Relaxed structures: Fm-3m LiCl(100) on C2/c BiVO4(010)

2 cells of LiCl(100) on 1 of BiVO4(010), with [010] along [001]; the film is strained by +0.7% and +0.5% in the plane and −0.2% along its normal. The learned potential PET-MAD placed the film on the substrate, for up to three pairs of terminations. DFT then relaxed up to 6 Å on each side of the interface, with the rest of the substrate held and the rest of the film rigid, and the same atoms of each slab alone.

The interface (8 Bi, 16 Cl, 16 Li, 32 O and 8 V atoms), relaxed in r2SCAN+rVV10:
80
Lattice="5.1104 0 0 0.0016 5.1177 0 0 0 56" pbc="T T F"
O 2.017 1.145 7.152
O 0.517 3.979 7.157
V 1.276 0.001 8.094
Bi 3.841 2.563 8.128
O 5.075 0.831 9
O 2.606 4.291 8.981
O 2.585 1.801 9.94
O 5.09 3.321 9.933
V 1.279 2.558 10.835
Bi 3.837 5.117 10.837
O 0.594 1.327 11.781
O 1.96 3.794 11.775
O 3.12 1.288 12.883
O 4.547 3.829 12.883
Bi 1.278 0 13.8
V 3.834 2.559 13.805
O 0 1.835 14.721
O 2.557 3.282 14.721
O 2.556 0.724 15.76
O 0.001 4.394 15.76
V 3.833 0 16.676
Bi 1.278 2.559 16.681
O 4.546 1.271 17.598
O 3.121 3.847 17.598
O 1.991 1.271 18.665
O 0.566 3.847 18.665
V 1.278 0 19.587
Bi 3.834 2.559 19.582
O 0.001 0.724 20.503
O 2.556 4.394 20.503
O 2.555 1.835 21.542
O 0.001 3.282 21.542
Bi 3.833 0 22.463
V 1.278 2.559 22.458
O 0.565 1.288 23.38
O 1.992 3.83 23.38
O 3.14 1.32 24.477
O 4.523 3.796 24.477
V 3.834 2.557 25.424
Bi 1.281 5.117 25.396
O 0.027 1.797 26.31
O 2.535 3.319 26.314
O 2.559 0.839 27.259
O 0.005 4.281 27.266
V 3.832 0 28.154
Bi 1.282 2.56 28.178
O 4.657 1.129 29.084
O 3 3.991 29.083
Li 4.961 1.214 31.078
Cl 2.411 1.339 31.054
Cl 0.138 3.781 31.055
Li 2.698 3.907 31.078
Li 2.501 1.304 33.59
Cl 5.073 1.265 33.595
Li 0.04 3.817 33.59
Cl 2.587 3.854 33.596
Cl 2.55 1.28 36.124
Li 5.106 1.28 36.124
Li 2.551 3.839 36.124
Cl 5.106 3.839 36.124
Li 2.55 1.28 38.66
Cl 5.106 1.28 38.66
Cl 2.551 3.839 38.66
Li 5.106 3.839 38.66
Cl 2.55 1.28 41.196
Li 5.106 1.28 41.196
Li 2.551 3.839 41.196
Cl 5.106 3.839 41.196
Li 2.55 1.28 43.732
Cl 5.106 1.28 43.732
Cl 2.551 3.839 43.732
Li 5.106 3.839 43.732
Cl 2.55 1.279 46.241
Cl 5.106 3.837 46.241
Li 0.005 1.287 46.306
Li 2.561 3.846 46.306
Li 2.554 1.285 48.663
Li 5.11 3.843 48.663
Cl 5.109 1.28 48.837
Cl 2.554 3.839 48.837

The slab of C2/c BiVO4(010) alone (8 Bi, 32 O and 8 V atoms), relaxed in r2SCAN+rVV10:
48
Lattice="5.1104 0 0 0.0016 5.1177 0 0 0 35.84" pbc="T T F"
O 2.017 1.145 6.901
O 0.517 3.979 6.905
V 1.276 0.001 7.843
Bi 3.841 2.563 7.876
O 5.075 0.831 8.748
O 2.606 4.291 8.729
O 2.585 1.801 9.688
O 5.09 3.321 9.681
V 1.279 2.558 10.584
Bi 3.837 5.117 10.586
O 0.594 1.327 11.529
O 1.96 3.794 11.524
O 3.12 1.288 12.631
O 4.547 3.829 12.631
Bi 1.278 0 13.548
V 3.834 2.559 13.553
O 0 1.835 14.469
O 2.557 3.282 14.469
O 2.556 0.724 15.508
O 0.001 4.394 15.508
V 3.833 0 16.424
Bi 1.278 2.559 16.429
O 4.546 1.271 17.346
O 3.121 3.847 17.346
O 1.991 1.271 18.414
O 0.566 3.847 18.414
V 1.278 0 19.335
Bi 3.834 2.559 19.33
O 0.001 0.724 20.251
O 2.556 4.394 20.251
O 2.555 1.835 21.29
O 0.001 3.282 21.29
Bi 3.833 0 22.211
V 1.278 2.559 22.206
O 0.565 1.288 23.128
O 1.992 3.83 23.128
O 3.153 1.321 24.25
O 4.517 3.795 24.224
V 3.824 2.572 25.178
Bi 1.271 5.109 25.177
O 0.017 1.793 26.088
O 2.515 3.305 26.061
O 5.096 4.274 26.983
O 2.448 0.801 27.076
V 3.83 0.011 27.924
Bi 1.181 2.516 27.888
O 4.649 1.191 28.812
O 3.18 4.015 28.921

The strained slab of Fm-3m LiCl(100) alone (16 Cl and 16 Li atoms), relaxed in r2SCAN+rVV10:
32
Lattice="5.1104 0 0 0.0016 5.1177 0 0 0 32" pbc="T T F"
Cl 2.567 1.284 7.092
Cl 0.012 3.838 7.096
Li 0.018 1.284 7.275
Li 2.581 3.841 7.269
Li 2.567 1.286 9.619
Li 0.01 3.842 9.617
Cl 0.011 1.284 9.69
Cl 2.567 3.841 9.688
Li 0.01 1.284 12.194
Cl 2.565 1.284 12.194
Cl 0.01 3.843 12.194
Li 2.566 3.843 12.194
Cl 0.01 1.284 14.731
Li 2.565 1.284 14.731
Li 0.01 3.843 14.731
Cl 2.566 3.843 14.731
Li 0.01 1.284 17.267
Cl 2.565 1.284 17.267
Cl 0.01 3.843 17.267
Li 2.566 3.843 17.267
Cl 0.01 1.284 19.803
Li 2.565 1.284 19.803
Li 0.01 3.843 19.803
Cl 2.566 3.843 19.803
Cl 2.564 1.282 22.311
Cl 0.01 3.841 22.311
Li 0.02 1.291 22.377
Li 2.576 3.849 22.377
Li 2.568 1.288 24.734
Li 0.014 3.847 24.734
Cl 0.013 1.284 24.908
Cl 2.569 3.842 24.908

The interface (8 Bi, 16 Cl, 16 Li, 32 O and 8 V atoms), relaxed in r2SCAN+rVV10:
80
Lattice="5.1104 0 0 0.0016 5.1177 0 0 0 56" pbc="T T F"
O 2.406 1.825 7.151
O 0.123 3.327 7.18
V 1.275 2.559 8.106
Bi 3.843 5.098 8.137
O 0.452 1.229 8.992
O 2.111 3.873 9.004
O 3.075 1.259 9.949
O 4.592 3.86 9.95
V 3.83 2.558 10.848
Bi 1.28 0.001 10.852
O 5.068 1.871 11.789
O 2.597 3.245 11.794
O 2.556 0.724 12.88
O 0.001 4.394 12.88
V 3.833 0 13.796
Bi 1.278 2.559 13.802
O 4.546 1.271 14.718
O 3.121 3.847 14.718
O 1.991 1.271 15.786
O 0.566 3.847 15.786
V 1.278 0 16.708
Bi 3.834 2.559 16.703
O 0.001 0.724 17.624
O 2.556 4.394 17.624
O 2.555 1.835 18.663
O 0.001 3.282 18.663
Bi 3.833 0 19.584
V 1.278 2.559 19.579
O 0.565 1.288 20.5
O 1.992 3.83 20.5
O 3.12 1.288 21.568
O 4.547 3.829 21.568
Bi 1.278 0 22.485
V 3.834 2.559 22.49
O 0 1.835 23.406
O 2.557 3.282 23.406
O 2.596 0.698 24.485
O 5.072 4.42 24.486
V 3.833 0 25.433
Bi 1.28 2.559 25.404
O 4.593 1.297 26.325
O 3.077 3.818 26.322
O 2.115 1.277 27.276
O 0.445 3.835 27.282
V 1.28 0 28.167
Bi 3.837 2.557 28.194
O 0.154 0.835 29.098
O 2.41 4.289 29.099
Li 0.072 1.133 31.089
Cl 2.619 1.422 31.064
Cl 5.057 3.697 31.062
Li 2.496 3.991 31.089
Cl 0.021 1.246 33.605
Li 2.584 1.329 33.602
Li 5.095 3.791 33.602
Cl 2.546 3.874 33.605
Li 0.007 1.281 36.133
Cl 2.562 1.281 36.133
Cl 0.007 3.84 36.133
Li 2.563 3.84 36.133
Cl 0.007 1.281 38.669
Li 2.562 1.281 38.669
Li 0.007 3.84 38.669
Cl 2.563 3.84 38.669
Li 0.007 1.281 41.205
Cl 2.562 1.281 41.205
Cl 0.007 3.84 41.205
Li 2.563 3.84 41.205
Cl 0.007 1.281 43.742
Li 2.562 1.281 43.742
Li 0.007 3.84 43.742
Cl 2.563 3.84 43.742
Cl 2.561 1.279 46.25
Cl 0.007 3.838 46.25
Li 0.017 1.288 46.315
Li 2.573 3.846 46.315
Li 2.565 1.285 48.672
Li 0.011 3.844 48.672
Cl 0.009 1.28 48.846
Cl 2.566 3.839 48.846

The slab of C2/c BiVO4(010) alone (8 Bi, 32 O and 8 V atoms), relaxed in r2SCAN+rVV10:
48
Lattice="5.1104 0 0 0.0016 5.1177 0 0 0 35.84" pbc="T T F"
O 2.406 1.825 6.895
O 0.123 3.327 6.924
V 1.275 2.559 7.85
Bi 3.843 5.098 7.881
O 0.452 1.229 8.736
O 2.111 3.873 8.747
O 3.075 1.259 9.693
O 4.592 3.86 9.693
Bi 1.28 0.001 10.596
V 3.83 2.558 10.592
O 5.068 1.871 11.532
O 2.597 3.245 11.537
O 2.556 0.724 12.624
O 0.001 4.394 12.624
V 3.833 0 13.54
Bi 1.278 2.559 13.545
O 4.546 1.271 14.462
O 3.121 3.847 14.462
O 1.991 1.271 15.53
O 0.566 3.847 15.53
Bi 3.834 2.559 16.447
V 1.278 0 16.452
O 0.001 0.724 17.368
O 2.556 4.394 17.368
O 2.555 1.835 18.406
O 0.001 3.282 18.406
Bi 3.833 0 19.327
V 1.278 2.559 19.322
O 0.565 1.288 20.244
O 1.992 3.83 20.244
O 3.12 1.288 21.312
O 4.547 3.829 21.312
Bi 1.278 0 22.229
V 3.834 2.559 22.234
O 0 1.835 23.15
O 2.557 3.282 23.15
O 5.072 4.428 24.227
O 2.596 0.684 24.254
V 3.848 0.01 25.181
Bi 1.271 2.568 25.181
O 4.575 1.318 26.065
O 3.072 3.827 26.094
O 0.437 3.863 26.989
O 2.076 1.393 27.093
V 1.288 0.006 27.934
Bi 3.789 2.665 27.898
O 2.469 4.298 28.82
O 0.174 0.653 28.933
